Relaxed structures from a DFT study of interstitial Ni at the Ga core of the 30° Shockley partial in GaAs (F-43m)

They can include metastable forms and reference structures, such as a clean host or a free molecule. Learned potentials proposed many of the starting structures, and made any amorphous part.

The defect in the dipole's cell (As288Ga288Ni, charge +2), relaxed in r2SCAN:
577
Lattice="21.4436 -19.6645 0.9696 20.3312 19.6645 -0.8532 0 0 16.0337" pbc="T T T"
As 12.492 9.401 -0.355
Ga 28.718 10.226 -0.283
As 17.194 6.131 -0.181
Ga 26.445 6.95 -0.189
As 19.484 9.398 -0.164
As 26.42 9.397 -0.202
Ga 14.826 10.208 -0.235
Ga 21.799 10.212 -0.155
As 14.852 12.672 -0.212
As 21.907 2.854 -0.061
Ga 17.259 3.681 -0.112
Ga 24.205 3.678 -0.081
As 24.145 6.128 -0.143
Ga 19.511 6.944 -0.146
As 21.8 12.666 -0.124
Ga 17.182 13.488 -0.138
Ga 24.109 13.482 -0.148
As 17.242 15.949 -0.059
As 24.131 15.935 -0.076
Ga 19.577 16.782 -0.027
As 12.968 -0.455 0.149
As 19.724 -0.413 0.074
Ga 15.214 0.414 0.061
Ga 22.023 0.404 0.058
As 17.559 -3.68 0.219
Ga 19.864 -2.863 0.187
Ga 12.985 -2.915 0.294
Ga 26.848 -2.866 0.26
As 29.289 -6.944 0.413
As 31.638 -3.598 0.418
Ga 10.726 -6.3 0.475
Ga 31.617 -6.088 0.506
As 10.754 -3.893 0.482
As 8.389 -7.006 0.599
Ga 6.095 -2.898 0.722
Ga 33.997 -2.819 0.838
As 6.135 -0.425 0.86
Ga 3.899 0.447 0.965
As 41.209 -0.417 1.092
Ga 38.925 0.428 1.16
As 4.22 2.887 1.207
As 34.151 -0.37 1.313
Ga 6.583 3.687 1.272
As 6.636 6.144 1.375
Ga 34.476 3.793 1.546
As 34.524 6.223 1.553
Ga 8.981 6.924 1.564
Ga 11.325 10.242 1.623
As 11.426 2.808 1.689
As 32.188 3.006 1.695
As 13.688 6.127 1.726
Ga 29.897 7.009 1.687
As 29.888 9.444 1.701
As 9.578 -0.62 1.768
Ga 13.742 3.671 1.804
As 27.614 6.146 1.804
Ga 16.016 6.939 1.807
As 16 9.395 1.78
As 22.955 9.395 1.847
Ga 18.322 10.213 1.837
Ga 25.263 10.21 1.811
As 25.257 12.659 1.838
As 18.431 2.858 1.918
As 25.372 2.86 1.926
Ga 20.739 3.676 1.931
Ga 27.66 3.695 1.879
As 20.675 6.127 1.868
Ga 22.984 6.943 1.861
As 18.336 12.671 1.868
Ga 20.656 13.49 1.891
As 30.044 -0.406 2.004
Ga 25.499 0.409 2.041
As 20.704 15.946 1.97
Ga 23.022 16.778 1.956
As 16.279 -0.412 2.122
As 23.208 -0.419 2.067
Ga 11.763 0.396 2.082
Ga 18.577 0.411 2.08
As 18.732 -16.777 2.214
Ga 21.05 -15.946 2.179
As 21.039 -3.682 2.2
Ga 16.408 -2.863 2.224
Ga 23.348 -2.869 2.205
As 21.108 -13.494 2.256
Ga 23.431 -12.679 2.267
Ga 16.503 -12.647 2.323
As 16.502 -10.203 2.342
As 23.449 -10.223 2.296
Ga 18.813 -9.393 2.298
Ga 25.774 -9.415 2.341
As 25.764 -6.958 2.316
As 18.788 -6.944 2.281
Ga 21.099 -6.133 2.266
As 14.115 -3.698 2.313
As 28.045 -3.683 2.3
Ga 30.361 -2.829 2.341
Ga 14.154 -6.149 2.358
Ga 28.087 -6.142 2.388
Ga 9.552 -3.007 2.412
Ga 32.164 0.671 2.405
As 30.447 -10.263 2.492
Ga 11.871 -9.426 2.476
As 11.858 -6.988 2.502
As 32.79 -6.942 2.543
Ga 7.229 -6.197 2.617
Ga 35.13 -6.159 2.749
As 7.245 -3.754 2.672
Ga 7.488 0.415 2.749
As 35.189 -3.694 2.819
Ga 37.545 -2.888 2.927
As 2.829 -0.422 2.972
Ga 0.549 0.428 3.029
As 37.787 -0.432 3.145
Ga 35.513 0.38 3.265
As 7.794 2.826 3.265
As 35.62 2.868 3.471
Ga 10.169 3.582 3.615
As 10.162 6.067 3.6
Ga 33.372 7.016 3.575
Ga 31.07 3.865 3.703
As 31.047 6.275 3.69
Ga 12.49 6.922 3.704
As 12.492 9.397 3.653
Ga 28.728 10.237 3.723
As 17.187 6.125 3.83
Ga 26.453 6.961 3.812
As 19.485 9.398 3.845
As 26.426 9.409 3.805
Ga 14.826 10.203 3.77
As 14.85 12.665 3.787
As 14.925 2.854 3.852
As 21.913 2.858 3.946
As 28.836 2.869 3.861
Ga 17.25 3.672 3.902
Ga 24.21 3.68 3.923
As 24.152 6.132 3.864
Ga 19.507 6.942 3.864
Ga 21.801 10.215 3.854
As 21.811 12.672 3.885
Ga 17.178 13.482 3.875
Ga 24.125 13.492 3.86
As 24.174 15.95 3.931
Ga 28.903 0.392 4.02
As 17.235 15.941 3.96
Ga 19.564 16.775 3.989
As 19.767 -0.414 4.078
As 26.625 -0.421 4.08
Ga 15.056 0.411 4.095
Ga 22.059 0.409 4.063
As 22.186 -16.777 4.174
Ga 17.583 -15.944 4.235
Ga 24.517 -15.948 4.187
As 17.577 -3.683 4.226
As 24.524 -3.691 4.23
Ga 19.878 -2.864 4.196
As 12.731 -0.433 4.205
As 17.643 -13.49 4.304
As 24.585 -13.495 4.274
Ga 19.956 -12.671 4.269
Ga 26.918 -12.686 4.338
As 19.966 -10.217 4.298
Ga 22.283 -9.405 4.296
As 15.327 -6.952 4.347
As 22.263 -6.952 4.278
Ga 17.631 -6.133 4.287
Ga 24.582 -6.145 4.303
Ga 12.938 -2.88 4.305
Ga 26.836 -2.868 4.265
As 13.047 -10.22 4.448
As 26.948 -10.224 4.358
Ga 15.35 -9.396 4.358
As 29.294 -6.939 4.416
As 31.653 -3.589 4.407
Ga 29.282 -9.415 4.467
Ga 10.666 -6.132 4.492
Ga 31.622 -6.08 4.506
As 10.633 -3.655 4.505
As 8.379 -6.984 4.608
Ga 6.165 -2.901 4.726
Ga 34.035 -2.859 4.828
As 6.409 -0.438 4.821
Ga 4.084 0.419 4.94
Ga 32.249 0.659 4.904
As 41.165 -0.424 5.123
Ga 38.892 0.427 5.183
As 4.247 2.874 5.205
As 34.371 -0.435 5.28
Ga 6.597 3.675 5.265
As 6.645 6.136 5.371
Ga 34.51 3.777 5.484
As 34.539 6.211 5.55
As 32.23 2.991 5.645
Ga 8.985 6.922 5.564
Ga 11.323 10.239 5.628
As 11.383 2.785 5.72
As 13.675 6.11 5.739
Ga 29.888 7.032 5.708
As 29.884 9.461 5.719
Ga 13.721 3.647 5.822
Ga 27.657 3.7 5.838
As 27.611 6.152 5.81
Ga 16.006 6.931 5.817
As 15.995 9.39 5.788
Ga 18.32 10.207 5.846
Ga 25.262 10.205 5.82
As 18.436 2.859 5.924
As 25.371 2.862 5.935
Ga 20.743 3.677 5.937
As 20.677 6.128 5.875
Ga 22.986 6.942 5.866
As 22.955 9.393 5.855
As 18.338 12.666 5.876
As 25.252 12.653 5.853
Ga 20.658 13.488 5.897
As 30.243 -0.352 5.987
As 20.711 15.946 5.973
Ga 23.029 16.784 5.953
As 16.302 -0.417 6.069
As 23.201 -0.418 6.096
Ga 18.592 0.412 6.053
Ga 25.489 0.412 6.069
As 18.725 -16.777 6.218
Ga 21.043 -15.944 6.188
As 21.041 -3.681 6.215
Ga 16.41 -2.867 6.218
Ga 23.35 -2.869 6.216
As 21.106 -13.491 6.264
Ga 23.427 -12.671 6.276
Ga 16.51 -12.646 6.321
As 23.45 -10.217 6.304
Ga 18.816 -9.392 6.308
Ga 25.776 -9.408 6.35
As 18.788 -6.943 6.295
As 25.77 -6.949 6.322
Ga 21.1 -6.133 6.277
As 14.117 -3.701 6.291
As 28.064 -3.666 6.296
Ga 30.381 -2.796 6.317
Ga 11.624 0.385 6.278
As 16.506 -10.202 6.353
Ga 11.871 -9.424 6.447
As 11.861 -6.988 6.443
Ga 14.159 -6.15 6.352
Ga 28.097 -6.131 6.39
As 30.446 -10.267 6.496
As 32.784 -6.948 6.547
Ga 7.223 -6.211 6.641
Ga 9.519 -3.005 6.631
As 7.221 -3.772 6.72
Ga 35.132 -6.19 6.753
As 35.192 -3.735 6.819
Ga 37.534 -2.894 6.944
As 2.866 -0.414 6.919
Ga 0.581 0.428 6.994
Ga 7.346 0.435 6.951
As 37.758 -0.431 7.188
As 9.512 -0.613 7.261
Ga 35.51 0.476 7.26
As 7.756 2.853 7.293
As 35.62 2.919 7.474
Ga 10.146 3.6 7.637
Ga 31.057 3.795 7.636
As 10.152 6.078 7.612
Ga 33.374 7.025 7.563
As 31.066 6.227 7.678
Ga 12.486 6.925 7.713
As 12.491 9.399 7.659
Ga 28.718 10.227 7.742
As 17.193 6.133 7.838
Ga 26.446 6.95 7.82
As 26.42 9.397 7.815
Ga 14.826 10.201 7.782
As 14.853 12.663 7.8
Ga 28.998 0.464 7.941
As 14.946 2.853 7.859
As 28.812 2.903 7.856
Ga 17.257 3.683 7.906
Ga 24.207 3.679 7.929
As 24.146 6.129 7.874
Ga 19.51 6.945 7.871
As 19.484 9.398 7.856
Ga 21.799 10.211 7.863
As 21.8 12.666 7.896
Ga 17.182 13.481 7.883
Ga 24.11 13.482 7.871
As 24.132 15.935 7.944
As 21.908 2.856 7.956
As 17.245 15.943 7.967
Ga 19.581 16.78 7.996
As 19.726 -0.411 8.093
As 26.711 -0.409 8.067
Ga 15.212 0.415 8.078
Ga 22.026 0.406 8.078
As 22.195 -16.778 8.173
Ga 24.526 -15.952 8.186
Ga 17.605 -15.935 8.243
As 17.561 -3.678 8.236
As 24.543 -3.68 8.238
Ga 19.866 -2.861 8.204
As 12.967 -0.454 8.166
As 17.647 -13.484 8.31
As 24.587 -13.498 8.273
Ga 19.962 -12.667 8.278
Ga 26.921 -12.7 8.34
As 19.972 -10.214 8.306
Ga 22.29 -9.4 8.306
As 22.273 -6.946 8.287
Ga 17.621 -6.129 8.296
Ga 24.593 -6.136 8.311
Ga 12.985 -2.914 8.311
Ga 26.862 -2.862 8.265
As 26.945 -10.236 8.364
Ga 15.34 -9.392 8.363
As 29.277 -6.957 8.423
As 15.312 -6.946 8.357
As 31.6 -3.634 8.401
As 13.028 -10.198 8.451
Ga 29.276 -9.43 8.474
Ga 10.725 -6.298 8.494
Ga 31.601 -6.115 8.514
As 10.754 -3.891 8.5
As 8.389 -7.005 8.621
Ga 6.096 -2.899 8.741
Ga 33.956 -2.938 8.777
As 6.135 -0.426 8.881
Ga 3.899 0.446 8.988
As 34.151 -0.498 9.115
As 41.223 -0.42 9.122
Ga 38.946 0.433 9.176
As 4.219 2.887 9.225
Ga 6.582 3.685 9.29
As 6.635 6.142 9.392
Ga 34.532 3.799 9.499
As 34.536 6.227 9.549
Ga 8.98 6.92 9.581
Ga 11.324 10.233 9.639
As 11.425 2.808 9.706
As 32.207 3.091 9.664
As 13.687 6.128 9.744
Ga 29.903 6.999 9.706
As 29.891 9.436 9.725
As 9.578 -0.619 9.786
Ga 32.167 0.727 9.787
Ga 13.741 3.672 9.821
As 27.615 6.151 9.819
Ga 16.014 6.941 9.826
As 15.998 9.398 9.801
Ga 25.263 10.209 9.828
As 18.43 2.859 9.935
As 25.372 2.861 9.94
Ga 20.739 3.676 9.946
Ga 27.652 3.704 9.865
As 20.674 6.127 9.885
Ga 22.983 6.943 9.877
As 22.955 9.394 9.864
Ga 18.321 10.212 9.857
As 18.335 12.671 9.89
As 25.258 12.658 9.856
Ga 20.655 13.489 9.91
As 20.704 15.946 9.992
Ga 23.023 16.778 9.977
As 16.277 -0.413 10.138
As 23.222 -0.416 10.082
As 30.072 -0.397 10.062
Ga 11.763 0.396 10.099
Ga 18.574 0.411 10.096
Ga 25.518 0.412 10.05
As 18.741 -16.771 10.225
Ga 21.059 -15.943 10.194
As 21.045 -3.679 10.216
Ga 16.408 -2.864 10.241
Ga 23.356 -2.866 10.22
As 21.112 -13.49 10.272
Ga 23.434 -12.676 10.283
Ga 16.515 -12.641 10.326
As 23.452 -10.22 10.313
Ga 18.818 -9.39 10.312
As 25.768 -6.952 10.332
As 18.791 -6.941 10.297
Ga 21.104 -6.13 10.281
As 14.115 -3.699 10.33
As 28.059 -3.674 10.314
As 16.506 -10.198 10.354
Ga 25.777 -9.412 10.357
Ga 14.154 -6.15 10.375
Ga 28.094 -6.14 10.402
Ga 9.552 -3.006 10.43
Ga 30.389 -2.851 10.353
As 30.444 -10.268 10.507
Ga 11.873 -9.429 10.49
As 11.859 -6.99 10.519
As 32.785 -6.953 10.554
Ga 7.229 -6.197 10.638
As 7.247 -3.754 10.691
Ga 35.129 -6.18 10.761
As 35.169 -3.713 10.805
Ga 7.49 0.415 10.768
Ga 37.518 -2.899 10.937
As 2.828 -0.422 10.997
As 37.762 -0.429 11.149
Ga 0.55 0.429 11.057
Ga 35.578 0.557 11.297
As 7.795 2.827 11.282
Ni 33.495 -0.435 11.356
As 35.65 2.977 11.488
Ga 10.169 3.583 11.633
As 10.162 6.068 11.618
Ga 33.383 7.003 11.582
Ga 31.042 3.812 11.721
As 31.063 6.234 11.707
Ga 12.491 6.923 11.723
As 12.491 9.398 11.672
Ga 28.73 10.231 11.744
As 17.187 6.125 11.847
Ga 26.451 6.96 11.83
As 26.427 9.407 11.822
Ga 14.823 10.21 11.792
As 14.842 12.676 11.814
As 14.925 2.854 11.869
As 28.801 2.892 11.88
Ga 17.25 3.672 11.918
Ga 24.208 3.681 11.938
As 24.151 6.132 11.88
Ga 19.506 6.941 11.881
As 19.485 9.396 11.863
Ga 21.801 10.214 11.872
As 21.811 12.671 11.902
Ga 17.172 13.489 11.892
Ga 24.125 13.491 11.877
As 24.176 15.949 11.949
As 21.912 2.857 11.961
As 17.22 15.954 11.976
Ga 19.555 16.78 12.005
As 19.765 -0.415 12.09
As 26.64 -0.423 12.096
Ga 15.055 0.411 12.112
Ga 22.057 0.408 12.073
Ga 28.898 0.446 12.05
As 22.187 -16.776 12.193
Ga 17.636 -15.903 12.249
Ga 24.519 -15.948 12.206
As 17.576 -3.685 12.242
As 24.533 -3.686 12.248
Ga 19.878 -2.865 12.211
As 12.731 -0.434 12.221
As 17.655 -13.46 12.319
As 24.584 -13.494 12.291
Ga 19.971 -12.656 12.285
As 19.972 -10.206 12.314
Ga 22.29 -9.398 12.313
As 22.268 -6.946 12.296
Ga 17.63 -6.135 12.303
Ga 24.588 -6.141 12.321
Ga 12.938 -2.881 12.323
Ga 26.851 -2.872 12.285
Ga 26.917 -12.688 12.355
As 26.946 -10.226 12.375
Ga 15.349 -9.402 12.373
As 15.326 -6.957 12.363
As 29.285 -6.947 12.435
As 31.629 -3.619 12.434
As 13.046 -10.232 12.46
Ga 29.28 -9.423 12.484
Ga 10.667 -6.135 12.51
Ga 31.617 -6.114 12.526
As 10.634 -3.658 12.522
As 8.38 -6.989 12.627
Ga 6.166 -2.9 12.743
Ga 34 -2.927 12.821
As 6.411 -0.437 12.839
Ga 4.088 0.42 12.959
As 41.134 -0.418 13.142
Ga 38.855 0.442 13.209
As 4.249 2.875 13.224
Ga 6.598 3.677 13.283
As 34.408 -0.495 13.411
Ga 32.227 0.593 13.365
As 6.645 6.138 13.389
Ga 34.512 3.792 13.521
As 34.53 6.221 13.576
Ga 8.986 6.923 13.582
Ga 11.324 10.24 13.649
As 11.384 2.785 13.737
As 32.225 2.98 13.686
Ga 29.898 7.004 13.732
As 29.889 9.44 13.733
Ga 13.722 3.648 13.839
As 13.675 6.111 13.757
As 27.609 6.154 13.83
Ga 16.006 6.933 13.834
As 15.994 9.393 13.807
Ga 25.261 10.204 13.837
As 18.436 2.858 13.94
Ga 27.64 3.709 13.885
As 20.677 6.126 13.891
Ga 22.985 6.941 13.884
As 22.955 9.392 13.872
Ga 18.319 10.21 13.862
As 18.336 12.669 13.89
As 25.252 12.652 13.87
Ga 20.657 13.49 13.912
As 30.139 -0.399 14.046
As 25.361 2.86 13.951
Ga 20.743 3.675 13.953
As 20.708 15.947 13.985
Ga 23.027 16.785 13.967
As 16.301 -0.419 14.085
As 23.192 -0.42 14.104
Ga 18.591 0.41 14.067
Ga 25.477 0.409 14.084
As 18.722 -16.766 14.243
Ga 21.047 -15.941 14.209
As 21.039 -3.682 14.23
Ga 16.409 -2.869 14.234
Ga 23.348 -2.87 14.233
As 21.106 -13.488 14.283
Ga 23.428 -12.67 14.294
Ga 16.512 -12.646 14.344
As 23.45 -10.216 14.322
Ga 18.815 -9.393 14.325
As 25.769 -6.951 14.342
As 18.786 -6.944 14.312
Ga 21.099 -6.134 14.294
As 14.117 -3.705 14.308
As 28.059 -3.675 14.326
Ga 11.625 0.385 14.295
As 16.502 -10.203 14.371
Ga 25.776 -9.41 14.369
Ga 14.159 -6.155 14.368
Ga 28.096 -6.14 14.415
Ga 30.386 -2.847 14.377
As 30.447 -10.265 14.515
Ga 11.872 -9.434 14.464
As 11.862 -6.997 14.459
As 32.784 -6.946 14.573
Ga 9.52 -3.005 14.647
Ga 7.223 -6.21 14.656
As 7.222 -3.771 14.736
Ga 35.126 -6.17 14.785
As 35.164 -3.7 14.866
As 2.86 -0.413 14.931
Ga 37.512 -2.883 14.961
Ga 0.573 0.43 15.006
Ga 7.349 0.436 14.967
As 37.679 -0.408 15.203
As 9.514 -0.613 15.277
As 7.758 2.854 15.31
Ga 35.45 0.562 15.507
As 35.606 2.985 15.53
As 10.153 6.08 15.629
Ga 33.366 7.019 15.602
Ga 10.148 3.601 15.655
Ga 31.055 3.752 15.736
As 31.066 6.195 15.706
Ga 12.487 6.927 15.731
As 14.947 2.852 15.876
As 28.796 2.893 15.883
Ga 28.942 0.455 16.026
As 26.668 -0.416 16.082
As 22.194 -16.777 16.193
Ga 24.526 -15.95 16.203
Ga 17.608 -15.919 16.272
As 17.646 -13.473 16.336
As 24.588 -13.496 16.291
Ga 19.962 -12.663 16.298
As 19.971 -10.212 16.324
Ga 22.288 -9.401 16.324
As 22.269 -6.949 16.304
Ga 17.618 -6.131 16.314
Ga 24.588 -6.14 16.33
As 24.533 -3.685 16.256
Ga 26.924 -12.696 16.358
As 26.949 -10.232 16.382
Ga 15.337 -9.397 16.385
As 15.31 -6.95 16.375
As 13.025 -10.204 16.472
Ga 29.282 -9.42 16.493
